Relaxed crystal structures

ScBeAl2 (Cmcm), relaxed in r2SCAN:
{"group": "Cmcm", "cell": {"a": 3.845, "b": 9.72, "c": 6.701}, "sites": [["Sc", "4c", 0, 0.0672, 0.25], ["Be", "4c", 0, 0.7798, 0.25], ["Al", "8f", 0, 0.3599, 0.0564]]}

LiBeAl2 (Cmcm), relaxed in r2SCAN:
{"group": "Cmcm", "cell": {"a": 3.887, "b": 9.131, "c": 6.764}, "sites": [["Li", "4c", 0, 0.0667, 0.25], ["Be", "4c", 0, 0.7825, 0.25], ["Al", "8f", 0, 0.3555, 0.0541]]}

Be2AlB (Cmcm), relaxed in r2SCAN:
{"group": "Cmcm", "cell": {"a": 3.175, "b": 7.854, "c": 5.838}, "sites": [["Al", "4c", 0, 0.0493, 0.25], ["B", "4c", 0, 0.7649, 0.25], ["Be", "8f", 0, 0.3386, 0.0627]]}

MgBeAl2 (Cmcm), relaxed in r2SCAN:
{"group": "Cmcm", "cell": {"a": 3.879, "b": 9.284, "c": 6.915}, "sites": [["Mg", "4c", 0, 0.0598, 0.25], ["Be", "4c", 0, 0.7771, 0.25], ["Al", "8f", 0, 0.3538, 0.0552]]}

TiCoAl2 (Cmcm), relaxed in r2SCAN:
{"group": "Cmcm", "cell": {"a": 3.975, "b": 9.019, "c": 6.362}, "sites": [["Ti", "4c", 0, 0.0664, 0.25], ["Co", "4c", 0, 0.8056, 0.25], ["Al", "8f", 0, 0.3546, 0.0463]]}
